Relaxed structures from a DFT study of interstitial F at the C core of the basal 90° Shockley partial in SiC (P63mc)

They can include metastable forms and reference structures, such as a clean host or a free molecule. Learned potentials proposed many of the starting structures, and made any amorphous part.

The defect in the dipole's cell (C448FSi448, net moment 1 μB), relaxed in r2SCAN:
897
Lattice="19.5304 -20.1947 -1.4829 17.7455 20.1947 1.5496 0 0 12.3107" pbc="T T T"
C 7.006 -2.959 -0.073
Si 5.314 -2.265 -0.079
C 19.095 -17.975 -0.024
Si 20.895 -17.352 -0.019
C 20.984 -15.458 0.002
C 15.688 -15.423 -0.01
Si 17.461 -14.802 -0.002
Si 22.78 -14.839 0.014
C 17.499 -12.908 0.017
C 22.817 -12.932 0.032
Si 15.737 -12.274 0.016
Si 21.044 -12.293 0.028
C 10.43 -10.407 0.022
C 15.737 -10.394 0.031
C 21.054 -10.397 0.042
Si 13.964 -9.774 0.03
Si 19.274 -9.763 0.041
C 8.647 -7.942 0.007
C 13.941 -7.895 0.045
Si 10.421 -7.347 0.033
C 31.802 -5.319 0.03
Si 6.931 -4.84 -0.026
Si 28.174 -4.578 0.037
C 33.717 -2.814 -0.002
C 28.164 -2.603 0.002
Si 31.952 -2.15 -0.019
Si 26.394 -12.323 0.052
C 26.4 -10.403 0.055
Si 24.621 -9.755 0.053
C 19.252 -7.866 0.056
C 24.615 -7.837 0.065
C 29.969 -7.827 0.053
Si 15.698 -7.258 0.053
Si 21.024 -7.235 0.064
Si 26.397 -7.182 0.067
C 10.415 -5.499 0.052
C 15.65 -5.375 0.072
C 20.971 -5.343 0.083
C 26.381 -5.26 0.08
Si 12.149 -4.819 0.069
Si 17.399 -4.729 0.08
Si 22.739 -4.696 0.092
C 12.113 -2.943 0.105
C 17.294 -2.837 0.1
C 22.625 -2.802 0.121
Si 10.359 -2.412 0.125
Si 15.505 -2.219 0.1
Si 20.8 -2.189 0.112
Si 26.224 -2.076 0.131
C 15.314 -0.333 0.112
C 20.588 -0.305 0.13
Si 13.514 0.286 0.131
Si 18.785 0.322 0.115
Si 24.051 0.37 0.192
C 25.843 -0.22 0.3
C 10.008 -0.581 0.387
C 8.514 -0.539 1.056
C 29.611 -0.194 1.305
Si 4.593 0.282 1.348
C 4.381 -2.918 1.443
Si 7.916 -2.35 1.433
C 2.816 -0.339 1.403
Si 31.399 0.388 1.428
Si 18.239 -17.335 1.516
C 18.327 -15.444 1.535
Si 14.832 -14.773 1.531
Si 20.11 -14.817 1.542
Si 7.765 -7.338 1.539
C 7.777 -5.479 1.523
C 30.987 -2.76 1.533
Si 2.662 -2.238 1.452
Si 34.648 -2.188 1.531
Si 29.2 -2.051 1.502
C 34.856 -0.294 1.495
Si 36.654 0.329 1.509
C 4.945 2.148 1.469
C 31.581 2.277 1.501
Si 6.842 2.701 1.487
Si 33.355 2.883 1.517
Si 28.166 3.025 1.526
C 6.841 4.636 1.518
C 28.18 4.873 1.541
Si 29.949 5.456 1.54
C 12.209 9.782 1.549
Si 10.43 10.437 1.544
C 15.792 12.307 1.532
C 21.097 12.281 1.538
Si 17.575 12.926 1.531
Si 22.87 12.884 1.537
Si 12.236 12.973 1.53
C 17.626 14.817 1.51
C 22.905 14.759 1.516
Si 19.413 15.439 1.505
Si 14.085 15.483 1.507
C 19.517 17.334 1.474
Si 17.778 17.989 1.475
C 25.494 -12.961 1.583
C 14.857 -12.891 1.551
C 20.152 -12.918 1.562
Si 13.092 -12.265 1.551
Si 18.384 -12.285 1.56
Si 23.718 -12.306 1.574
C 13.088 -10.399 1.566
C 18.39 -10.396 1.575
C 23.728 -10.398 1.587
Si 11.313 -9.796 1.564
Si 16.615 -9.764 1.574
Si 21.945 -9.761 1.585
Si 27.292 -9.752 1.596
C 11.301 -7.932 1.575
C 16.59 -7.874 1.59
C 21.929 -7.856 1.6
C 27.294 -7.823 1.602
Si 13.055 -7.29 1.587
Si 18.354 -7.244 1.598
Si 23.707 -7.214 1.607
Si 29.075 -7.173 1.591
C 13.024 -5.418 1.609
C 18.299 -5.357 1.617
C 23.666 -5.315 1.625
C 29.086 -5.238 1.578
Si 9.545 -4.9 1.591
Si 14.762 -4.752 1.616
Si 20.058 -4.716 1.626
Si 30.915 -4.661 1.566
Si 25.444 -4.648 1.63
C 9.569 -3.075 1.636
C 14.679 -2.862 1.641
C 19.943 -2.823 1.648
Si 12.907 -2.259 1.645
Si 18.137 -2.203 1.644
C 10.589 2.116 1.604
C 15.956 2.204 1.633
C 21.257 2.229 1.64
C 26.431 2.392 1.637
Si 12.358 2.797 1.615
Si 17.716 2.838 1.629
Si 22.993 2.878 1.642
C 12.269 4.693 1.592
C 17.627 4.728 1.604
C 22.927 4.763 1.608
Si 8.645 5.285 1.561
Si 14.045 5.343 1.593
Si 19.389 5.366 1.603
Si 24.668 5.435 1.595
C 8.642 7.217 1.554
C 14.005 7.248 1.574
C 19.346 7.258 1.582
C 24.647 7.305 1.577
C 29.955 7.326 1.559
Si 12.215 7.872 1.564
Si 17.565 7.88 1.576
Si 22.873 7.896 1.579
Si 28.182 7.929 1.562
C 17.55 9.77 1.557
C 22.858 9.768 1.564
Si 15.775 10.406 1.551
Si 21.089 10.395 1.557
Si 26.398 10.388 1.566
C 25.352 -2.748 1.667
Si 23.49 -2.158 1.665
C 12.73 -0.37 1.677
C 17.941 -0.317 1.656
C 23.224 -0.28 1.717
Si 10.95 0.22 1.743
Si 16.134 0.31 1.66
Si 21.426 0.337 1.675
Si 26.623 0.547 1.882
F 6.541 -0.047 2.398
Si 28.827 0.552 2.809
C 5.189 -0.477 2.944
Si 8.377 0.201 2.882
Si 6.921 -4.828 3.038
C 6.973 -2.93 2.978
Si 5.226 -2.365 2.998
C 32.223 -0.263 2.981
Si 2.02 0.31 2.977
Si 34.019 0.349 3.029
C 7.88 2.105 3.005
C 2.235 2.199 2.999
C 29.007 2.398 3.043
Si 4.06 2.807 3.001
Si 30.765 2.947 3.047
C 4.133 4.706 3.031
Si 5.944 5.309 3.045
C 14.962 14.838 3.049
C 20.266 14.792 3.05
Si 22.042 15.396 3.038
Si 16.762 15.459 3.046
C 16.872 17.357 3.022
C 19.096 -17.974 3.054
Si 20.897 -17.353 3.058
C 20.985 -15.459 3.078
C 15.688 -15.423 3.067
Si 17.462 -14.802 3.075
Si 22.781 -14.838 3.086
C 17.499 -12.908 3.095
C 22.817 -12.931 3.107
Si 15.737 -12.273 3.093
Si 21.044 -12.292 3.104
Si 26.394 -12.323 3.126
C 10.429 -10.406 3.1
C 15.736 -10.394 3.109
C 21.054 -10.397 3.12
C 26.4 -10.403 3.132
Si 13.963 -9.773 3.108
Si 19.274 -9.763 3.118
Si 24.621 -9.755 3.129
C 8.647 -7.937 3.084
C 13.942 -7.894 3.124
C 19.252 -7.866 3.135
C 24.615 -7.837 3.143
C 29.969 -7.827 3.131
Si 10.418 -7.336 3.113
Si 15.699 -7.256 3.132
Si 21.024 -7.235 3.142
Si 26.397 -7.182 3.145
C 10.409 -5.483 3.132
C 31.803 -5.318 3.107
Si 12.137 -4.795 3.145
Si 28.174 -4.578 3.115
C 33.719 -2.814 3.076
C 28.164 -2.603 3.08
Si 31.954 -2.15 3.059
C 34.199 2.239 3.054
Si 9.648 2.766 3.122
C 9.58 4.67 3.11
C 14.952 4.715 3.14
C 20.285 4.738 3.147
C 25.549 4.836 3.135
C 30.812 4.821 3.074
Si 11.357 5.324 3.124
Si 16.723 5.355 3.139
Si 22.038 5.383 3.143
Si 27.303 5.472 3.091
C 11.328 7.237 3.106
C 16.679 7.253 3.118
C 22.001 7.269 3.121
C 27.298 7.333 3.099
Si 9.539 7.864 3.093
Si 14.893 7.876 3.112
Si 20.224 7.883 3.118
Si 25.523 7.919 3.112
C 9.539 9.787 3.084
C 14.883 9.774 3.093
C 20.207 9.767 3.099
C 25.513 9.781 3.106
Si 13.105 10.418 3.087
Si 18.436 10.399 3.093
Si 23.739 10.39 3.1
C 13.121 12.328 3.071
C 18.448 12.293 3.073
C 23.738 12.264 3.083
Si 14.912 12.942 3.068
Si 20.223 12.908 3.072
C 15.649 -5.373 3.154
C 20.971 -5.343 3.161
C 26.381 -5.26 3.158
Si 17.398 -4.728 3.16
Si 22.739 -4.696 3.17
C 12.086 -2.908 3.176
C 17.29 -2.836 3.182
C 22.625 -2.802 3.199
Si 10.327 -2.321 3.168
Si 15.497 -2.217 3.187
Si 20.8 -2.189 3.191
Si 26.224 -2.076 3.209
C 15.29 -0.331 3.213
C 20.587 -0.305 3.21
Si 13.473 0.284 3.243
Si 18.784 0.322 3.196
C 13.269 2.178 3.18
C 18.617 2.215 3.173
C 23.871 2.261 3.187
Si 15.041 2.822 3.17
Si 20.367 2.852 3.173
Si 25.572 2.974 3.173
C 10.151 -0.431 3.256
Si 24.051 0.37 3.27
C 25.843 -0.22 3.377
C 7.786 -0.563 4.433
C 29.613 -0.194 4.382
C 2.858 -0.338 4.52
Si 31.401 0.388 4.506
C 4.959 2.162 4.527
Si 6.843 2.728 4.525
C 17.966 19.883 4.534
Si 18.239 -17.334 4.594
C 23.664 -15.481 4.621
C 18.328 -15.443 4.612
Si 14.832 -14.773 4.609
Si 20.111 -14.817 4.619
C 14.857 -12.89 4.629
C 20.153 -12.918 4.639
Si 13.092 -12.265 4.628
Si 18.384 -12.284 4.637
C 13.087 -10.398 4.643
Si 11.313 -9.794 4.64
C 11.3 -7.93 4.649
Si 7.765 -7.328 4.614
C 7.769 -5.462 4.596
Si 30.915 -4.661 4.643
C 4.386 -2.919 4.57
C 30.988 -2.76 4.61
Si 7.795 -2.38 4.565
Si 2.669 -2.236 4.553
Si 34.649 -2.188 4.61
Si 29.2 -2.051 4.579
C 34.857 -0.294 4.574
Si 4.654 0.295 4.56
Si 36.656 0.329 4.592
C 31.582 2.277 4.578
Si 33.355 2.883 4.594
Si 28.166 3.025 4.603
C 6.842 4.652 4.575
C 28.18 4.874 4.619
Si 8.646 5.287 4.635
Si 29.949 5.457 4.618
C 8.643 7.218 4.632
C 29.955 7.326 4.636
Si 12.214 7.87 4.646
Si 28.181 7.93 4.639
C 12.209 9.781 4.63
C 17.55 9.768 4.635
C 22.858 9.77 4.641
Si 10.43 10.437 4.622
Si 15.775 10.406 4.629
Si 21.089 10.395 4.635
Si 26.398 10.392 4.643
C 15.792 12.307 4.61
C 21.095 12.282 4.616
Si 17.575 12.925 4.609
Si 22.868 12.888 4.617
Si 12.236 12.973 4.608
C 17.627 14.817 4.589
C 22.894 14.768 4.595
Si 19.415 15.437 4.587
Si 14.086 15.483 4.585
C 19.523 17.336 4.561
Si 17.781 17.987 4.558
C 25.494 -12.957 4.657
Si 23.717 -12.304 4.65
C 18.39 -10.396 4.653
C 23.727 -10.397 4.664
Si 16.615 -9.763 4.652
Si 21.944 -9.76 4.663
Si 27.291 -9.752 4.674
C 16.59 -7.874 4.668
C 21.929 -7.856 4.678
C 27.293 -7.823 4.68
Si 13.053 -7.285 4.662
Si 18.354 -7.244 4.676
Si 23.707 -7.214 4.684
Si 29.075 -7.174 4.668
C 13.016 -5.409 4.683
C 18.299 -5.356 4.696
C 23.666 -5.315 4.703
C 29.086 -5.238 4.656
Si 9.531 -4.858 4.655
Si 14.753 -4.746 4.694
Si 20.058 -4.716 4.704
Si 25.444 -4.648 4.708
C 9.525 -2.994 4.689
C 14.654 -2.854 4.72
C 19.942 -2.823 4.727
C 25.352 -2.748 4.744
Si 12.868 -2.248 4.731
Si 18.135 -2.201 4.723
Si 23.49 -2.158 4.743
C 17.937 -0.316 4.737
Si 16.127 0.311 4.746
C 10.542 2.12 4.717
C 15.954 2.204 4.715
C 21.257 2.23 4.717
C 26.431 2.393 4.714
Si 12.332 2.78 4.715
Si 17.715 2.838 4.708
Si 22.993 2.878 4.719
C 12.258 4.683 4.674
C 17.626 4.727 4.683
C 22.928 4.763 4.686
Si 14.038 5.337 4.675
Si 19.389 5.365 4.681
Si 24.668 5.435 4.672
C 14.002 7.244 4.653
C 19.345 7.258 4.659
C 24.647 7.306 4.655
Si 17.564 7.878 4.654
Si 22.873 7.897 4.656
C 12.592 -0.369 4.807
C 23.225 -0.28 4.795
Si 21.427 0.338 4.753
Si 10.712 0.219 4.865
Si 26.623 0.547 4.959
Si 28.827 0.552 5.885
Si 7.287 0.226 5.971
C 19.097 -17.973 6.131
Si 20.898 -17.35 6.137
C 15.688 -15.422 6.144
Si 6.912 -4.859 6.137
C 6.962 -3.002 6.107
Si 5.281 -2.274 6.099
Si 31.953 -2.15 6.136
C 5.471 -0.371 6.074
C 32.223 -0.263 6.059
Si 2.026 0.312 6.072
Si 34.019 0.349 6.107
C 7.662 2.102 6.097
C 2.239 2.203 6.075
C 34.199 2.239 6.132
C 29.007 2.398 6.121
Si 4.064 2.82 6.079
Si 30.765 2.947 6.124
Si 5.942 5.318 6.116
C 13.121 12.328 6.15
Si 14.912 12.942 6.146
C 14.962 14.838 6.127
C 20.266 14.792 6.133
Si 22.043 15.392 6.141
Si 16.762 15.459 6.125
C 16.873 17.357 6.103
C 20.986 -15.456 6.156
Si 17.462 -14.801 6.153
Si 22.781 -14.834 6.165
C 17.5 -12.908 6.172
C 22.818 -12.929 6.185
Si 15.737 -12.273 6.171
Si 21.044 -12.291 6.182
Si 26.392 -12.322 6.205
C 10.428 -10.406 6.175
C 15.736 -10.393 6.186
C 21.054 -10.396 6.197
C 26.4 -10.403 6.21
Si 13.963 -9.771 6.184
Si 19.274 -9.763 6.196
Si 24.62 -9.754 6.207
C 8.644 -7.936 6.158
C 13.94 -7.892 6.198
C 19.252 -7.866 6.212
C 24.615 -7.837 6.22
C 29.969 -7.827 6.208
Si 10.413 -7.332 6.181
Si 15.697 -7.255 6.208
Si 21.024 -7.234 6.219
Si 26.397 -7.182 6.222
C 10.398 -5.475 6.194
C 15.646 -5.371 6.229
C 20.971 -5.342 6.238
C 26.381 -5.26 6.236
C 31.803 -5.318 6.185
Si 12.131 -4.799 6.223
Si 17.395 -4.727 6.237
Si 22.74 -4.696 6.248
Si 28.174 -4.578 6.192
C 33.719 -2.814 6.154
C 28.164 -2.603 6.157
Si 9.548 2.682 6.216
Si 15.035 2.82 6.249
C 9.533 4.621 6.193
C 14.949 4.712 6.219
C 20.285 4.738 6.225
C 25.55 4.836 6.212
C 30.812 4.821 6.151
Si 11.329 5.295 6.203
Si 16.721 5.354 6.218
Si 22.038 5.383 6.221
Si 27.303 5.472 6.168
C 11.316 7.22 6.184
C 16.678 7.252 6.196
C 22.001 7.269 6.198
C 27.297 7.333 6.176
Si 9.535 7.863 6.172
Si 14.891 7.873 6.19
Si 20.224 7.883 6.195
Si 25.523 7.92 6.189
C 9.538 9.786 6.162
C 14.883 9.772 6.171
C 20.207 9.766 6.176
C 25.512 9.781 6.182
Si 13.105 10.417 6.166
Si 18.436 10.399 6.171
Si 23.74 10.392 6.177
C 18.448 12.293 6.151
C 23.738 12.267 6.16
Si 20.223 12.907 6.152
C 12.065 -2.914 6.259
C 17.282 -2.834 6.258
C 22.626 -2.802 6.277
Si 10.293 -2.371 6.28
Si 15.486 -2.215 6.262
Si 20.8 -2.188 6.268
Si 26.225 -2.076 6.286
C 15.266 -0.33 6.288
C 20.588 -0.304 6.287
Si 13.434 0.281 6.325
Si 18.784 0.323 6.273
Si 24.052 0.37 6.347
C 13.263 2.175 6.262
C 18.618 2.216 6.251
C 23.872 2.261 6.264
Si 20.367 2.852 6.251
Si 25.573 2.974 6.251
C 9.855 -0.543 6.545
C 25.845 -0.22 6.455
C 8.253 -0.553 7.296
C 29.611 -0.194 7.459
C 4.399 -2.891 7.64
Si 7.865 -2.389 7.61
Si 2.678 -2.224 7.634
C 2.868 -0.326 7.612
Si 4.676 0.292 7.61
Si 31.399 0.388 7.582
C 4.921 2.181 7.625
Si 6.768 2.777 7.628
C 19.522 17.338 7.648
Si 17.782 17.989 7.641
C 17.97 19.885 7.617
Si 18.238 -17.332 7.671
C 23.657 -15.475 7.707
C 18.328 -15.441 7.689
Si 14.832 -14.773 7.686
Si 20.111 -14.815 7.697
C 14.857 -12.89 7.706
C 20.153 -12.916 7.717
C 25.491 -12.95 7.74
Si 13.092 -12.265 7.705
Si 18.384 -12.284 7.715
Si 23.715 -12.301 7.731
C 13.087 -10.398 7.719
C 18.389 -10.395 7.731
C 23.726 -10.396 7.743
Si 11.312 -9.794 7.715
Si 16.614 -9.763 7.729
Si 21.944 -9.76 7.74
C 11.297 -7.929 7.721
C 16.589 -7.874 7.744
Si 7.764 -7.346 7.697
Si 13.052 -7.288 7.737
Si 29.075 -7.174 7.746
C 7.772 -5.493 7.682
C 29.086 -5.239 7.733
Si 9.534 -4.902 7.745
Si 30.915 -4.661 7.721
C 30.987 -2.76 7.687
Si 34.649 -2.188 7.688
Si 29.2 -2.051 7.657
C 34.857 -0.293 7.653
Si 36.657 0.33 7.672
C 31.582 2.277 7.656
Si 33.355 2.884 7.671
Si 28.166 3.025 7.681
C 6.82 4.678 7.666
C 28.18 4.873 7.696
Si 8.632 5.283 7.717
Si 24.669 5.435 7.75
Si 29.949 5.457 7.695
C 8.64 7.216 7.71
C 13.997 7.24 7.73
C 19.345 7.258 7.737
C 24.647 7.306 7.732
C 29.955 7.326 7.714
Si 12.208 7.863 7.722
Si 17.563 7.878 7.732
Si 22.873 7.897 7.733
Si 28.181 7.93 7.716
C 12.207 9.777 7.706
C 17.55 9.769 7.713
C 22.857 9.769 7.718
Si 10.429 10.436 7.7
Si 15.775 10.406 7.707
Si 21.087 10.393 7.713
Si 26.397 10.392 7.718
C 15.793 12.307 7.688
C 21.092 12.277 7.694
Si 17.575 12.926 7.687
Si 22.864 12.878 7.698
Si 12.236 12.973 7.686
C 22.89 14.747 7.683
C 17.627 14.818 7.669
Si 19.414 15.44 7.669
Si 14.086 15.483 7.663
Si 27.291 -9.753 7.752
C 21.929 -7.856 7.756
C 27.293 -7.824 7.758
Si 18.354 -7.244 7.752
Si 23.707 -7.214 7.762
C 13.015 -5.414 7.757
C 18.298 -5.356 7.772
C 23.666 -5.315 7.781
Si 14.751 -4.747 7.77
Si 20.057 -4.716 7.78
Si 25.444 -4.648 7.785
C 9.544 -3.07 7.798
C 14.649 -2.855 7.796
C 19.941 -2.823 7.802
C 25.353 -2.748 7.822
Si 12.861 -2.254 7.809
Si 18.134 -2.201 7.797
Si 23.491 -2.158 7.82
C 17.934 -0.316 7.81
Si 16.121 0.31 7.815
Si 21.43 0.338 7.829
C 10.516 2.09 7.792
C 15.954 2.203 7.79
C 21.259 2.23 7.794
C 26.432 2.393 7.792
Si 12.314 2.77 7.787
Si 17.715 2.838 7.785
Si 22.994 2.878 7.796
C 12.246 4.673 7.751
C 17.626 4.727 7.76
C 22.928 4.763 7.763
Si 14.03 5.332 7.751
Si 19.388 5.365 7.759
C 12.571 -0.372 7.883
C 23.227 -0.28 7.872
Si 10.686 0.192 7.999
Si 26.623 0.547 8.037
Si 7.476 0.21 8.94
Si 28.827 0.552 8.963
C 5.592 -0.366 9.084
C 32.22 -0.262 9.135
Si 2.032 0.317 9.149
C 7.683 2.106 9.146
C 19.092 -17.971 9.209
Si 20.893 -17.346 9.216
C 20.983 -15.454 9.236
C 15.688 -15.423 9.222
Si 17.462 -14.801 9.231
Si 22.779 -14.834 9.248
C 17.5 -12.908 9.25
Si 15.737 -12.273 9.248
C 8.646 -7.945 9.24
Si 6.926 -4.851 9.207
C 6.996 -2.978 9.165
C 33.716 -2.814 9.231
C 28.164 -2.603 9.235
Si 5.313 -2.261 9.158
Si 31.952 -2.15 9.213
Si 34.014 0.35 9.182
C 2.229 2.208 9.16
C 34.198 2.24 9.209
C 29.007 2.398 9.198
Si 4.047 2.824 9.166
Si 30.765 2.947 9.202
C 30.812 4.821 9.229
Si 5.932 5.33 9.206
Si 27.303 5.472 9.246
Si 9.534 7.862 9.25
C 9.537 9.785 9.239
C 14.882 9.772 9.248
Si 13.104 10.415 9.242
Si 18.437 10.4 9.248
C 13.121 12.327 9.227
C 18.45 12.295 9.229
C 23.737 12.258 9.24
Si 14.912 12.942 9.224
Si 20.226 12.911 9.229
C 14.962 14.838 9.205
C 20.272 14.798 9.211
Si 22.05 15.41 9.214
Si 16.762 15.46 9.204
C 16.872 17.358 9.183
C 22.817 -12.929 9.266
Si 21.044 -12.291 9.261
Si 26.392 -12.323 9.287
C 10.43 -10.407 9.253
C 15.736 -10.394 9.264
C 21.054 -10.396 9.275
C 26.4 -10.404 9.289
Si 13.963 -9.773 9.261
Si 19.274 -9.763 9.274
Si 24.62 -9.755 9.286
C 13.94 -7.895 9.274
C 19.252 -7.866 9.289
C 24.615 -7.837 9.298
C 29.968 -7.827 9.286
Si 10.418 -7.347 9.264
Si 15.697 -7.256 9.285
Si 21.024 -7.235 9.297
Si 26.397 -7.182 9.3
C 10.408 -5.498 9.281
C 15.647 -5.373 9.304
C 20.971 -5.343 9.315
C 26.381 -5.26 9.313
C 31.802 -5.319 9.262
Si 12.138 -4.812 9.303
Si 17.396 -4.728 9.313
Si 22.74 -4.696 9.325
Si 28.174 -4.578 9.27
C 12.083 -2.928 9.342
C 17.285 -2.835 9.333
Si 15.49 -2.217 9.335
Si 20.801 -2.189 9.344
Si 18.789 0.323 9.345
C 13.261 2.173 9.331
C 18.62 2.215 9.326
C 23.872 2.261 9.342
Si 9.553 2.69 9.29
Si 15.035 2.819 9.322
Si 20.369 2.852 9.327
Si 25.573 2.974 9.328
C 9.535 4.625 9.271
C 14.947 4.711 9.295
C 20.286 4.738 9.302
C 25.55 4.836 9.29
Si 11.329 5.296 9.282
Si 16.72 5.354 9.294
Si 22.038 5.383 9.298
C 11.315 7.22 9.263
C 16.677 7.252 9.273
C 22.001 7.269 9.276
C 27.298 7.333 9.254
Si 14.89 7.872 9.266
Si 20.224 7.883 9.273
Si 25.523 7.919 9.266
C 20.207 9.765 9.255
C 25.513 9.78 9.26
Si 23.738 10.386 9.256
C 22.626 -2.802 9.353
Si 10.316 -2.4 9.367
Si 26.225 -2.076 9.364
C 15.271 -0.331 9.357
C 20.59 -0.305 9.361
Si 13.441 0.28 9.392
Si 24.052 0.37 9.425
C 25.844 -0.22 9.533
C 9.902 -0.568 9.653
C 8.307 -0.554 10.353
C 29.611 -0.194 10.538
Si 4.746 0.281 10.647
Si 18.237 -17.333 10.749
C 4.416 -2.883 10.703
Si 7.889 -2.383 10.681
Si 2.69 -2.223 10.701
Si 29.2 -2.051 10.735
C 2.905 -0.327 10.67
C 34.849 -0.293 10.726
Si 36.644 0.332 10.741
Si 31.399 0.388 10.661
C 4.937 2.174 10.695
C 31.582 2.277 10.734
Si 6.783 2.761 10.698
Si 33.355 2.884 10.749
C 6.826 4.669 10.741
C 17.629 14.819 10.746
Si 19.417 15.444 10.745
Si 14.085 15.483 10.74
C 19.525 17.34 10.723
Si 17.784 17.99 10.718
C 17.972 19.887 10.697
C 23.662 -15.484 10.785
C 18.327 -15.442 10.768
Si 14.833 -14.774 10.764
Si 20.11 -14.815 10.777
C 25.494 -12.962 10.821
C 14.857 -12.891 10.784
C 20.152 -12.917 10.796
Si 13.093 -12.266 10.784
Si 18.384 -12.284 10.793
Si 23.717 -12.306 10.81
C 13.089 -10.4 10.798
C 18.389 -10.396 10.808
C 23.728 -10.398 10.821
Si 11.314 -9.798 10.795
Si 16.614 -9.764 10.807
Si 21.944 -9.761 10.818
Si 27.291 -9.752 10.83
C 11.301 -7.937 10.803
C 16.589 -7.875 10.822
C 21.929 -7.856 10.833
C 27.293 -7.823 10.836
Si 7.765 -7.344 10.773
Si 13.055 -7.294 10.816
Si 18.354 -7.244 10.83
Si 23.707 -7.214 10.84
Si 29.075 -7.173 10.824
C 7.775 -5.487 10.759
C 13.023 -5.422 10.835
C 18.299 -5.357 10.848
C 29.086 -5.238 10.811
Si 9.541 -4.91 10.825
Si 14.758 -4.751 10.847
Si 30.915 -4.661 10.798
C 30.987 -2.76 10.766
Si 34.645 -2.187 10.763
Si 28.166 3.025 10.759
C 12.251 4.676 10.827
C 17.628 4.728 10.836
C 22.928 4.763 10.841
C 28.18 4.873 10.774
Si 8.635 5.284 10.795
Si 14.034 5.334 10.828
Si 19.39 5.366 10.835
Si 24.669 5.435 10.828
Si 29.949 5.456 10.773
C 8.641 7.216 10.788
C 13.999 7.241 10.808
C 19.346 7.258 10.814
C 24.647 7.305 10.809
C 29.956 7.326 10.791
Si 12.21 7.865 10.799
Si 17.565 7.879 10.808
Si 22.873 7.895 10.812
Si 28.182 7.929 10.794
C 12.207 9.778 10.783
C 17.551 9.77 10.79
C 22.857 9.767 10.797
Si 10.429 10.436 10.777
Si 15.776 10.406 10.783
Si 21.089 10.394 10.791
Si 26.398 10.387 10.799
C 15.793 12.308 10.765
C 21.095 12.28 10.771
Si 17.576 12.927 10.764
Si 22.867 12.884 10.774
Si 12.235 12.973 10.762
C 22.899 14.759 10.755
C 23.666 -5.315 10.858
Si 20.058 -4.717 10.857
Si 25.444 -4.648 10.863
C 9.559 -3.082 10.882
C 14.666 -2.859 10.872
C 19.944 -2.823 10.879
C 25.352 -2.748 10.9
Si 12.885 -2.259 10.885
Si 18.138 -2.203 10.872
Si 23.49 -2.159 10.898
C 17.946 -0.317 10.881
C 23.225 -0.28 10.949
Si 16.141 0.311 10.881
Si 21.428 0.338 10.907
C 10.532 2.085 10.861
C 15.961 2.204 10.861
C 21.258 2.229 10.872
C 26.431 2.392 10.87
Si 12.325 2.773 10.859
Si 17.718 2.839 10.859
Si 22.993 2.878 10.874
C 12.614 -0.374 10.956
Si 10.745 0.18 11.079
Si 26.623 0.547 11.115
Si 7.525 0.213 12.032
Si 28.827 0.552 12.042
C 5.597 -0.373 12.175
C 32.22 -0.263 12.214
Si 2.008 0.316 12.189
C 7.708 2.1 12.218
C 2.233 2.205 12.232
Si 4.062 2.815 12.241
Si 34.015 0.349 12.261
C 34.197 2.239 12.287
C 29.007 2.398 12.276
Si 30.765 2.947 12.28
C 9.544 4.629 12.346
C 30.812 4.821 12.307
Si 5.943 5.309 12.29
Si 27.303 5.472 12.324
C 11.318 7.225 12.34
C 16.68 7.254 12.35
C 27.298 7.333 12.332
Si 9.536 7.864 12.327
Si 14.893 7.876 12.343
Si 25.523 7.917 12.345
C 9.538 9.787 12.317
C 14.883 9.774 12.324
C 20.208 9.766 12.332
C 25.513 9.778 12.339
Si 13.105 10.418 12.318
Si 18.437 10.401 12.326
Si 23.739 10.387 12.333
C 13.121 12.328 12.303
C 18.452 12.296 12.307
C 23.738 12.259 12.315
Si 14.912 12.942 12.301
Si 20.228 12.912 12.306
C 14.961 14.838 12.282
C 20.277 14.8 12.286
Si 22.058 15.416 12.284
Si 16.76 15.459 12.279
C 16.867 17.356 12.255
C 13.286 2.179 12.398
C 18.617 2.215 12.405
C 23.871 2.261 12.42
Si 9.583 2.698 12.36
Si 15.049 2.826 12.394
Si 20.367 2.851 12.406
Si 25.572 2.974 12.406
C 14.956 4.717 12.37
C 20.285 4.738 12.38
C 25.549 4.836 12.368
Si 11.337 5.303 12.358
Si 16.725 5.357 12.37
Si 22.038 5.383 12.376
C 22.001 7.269 12.354
Si 20.224 7.883 12.35
C 17.957 19.885 13.754
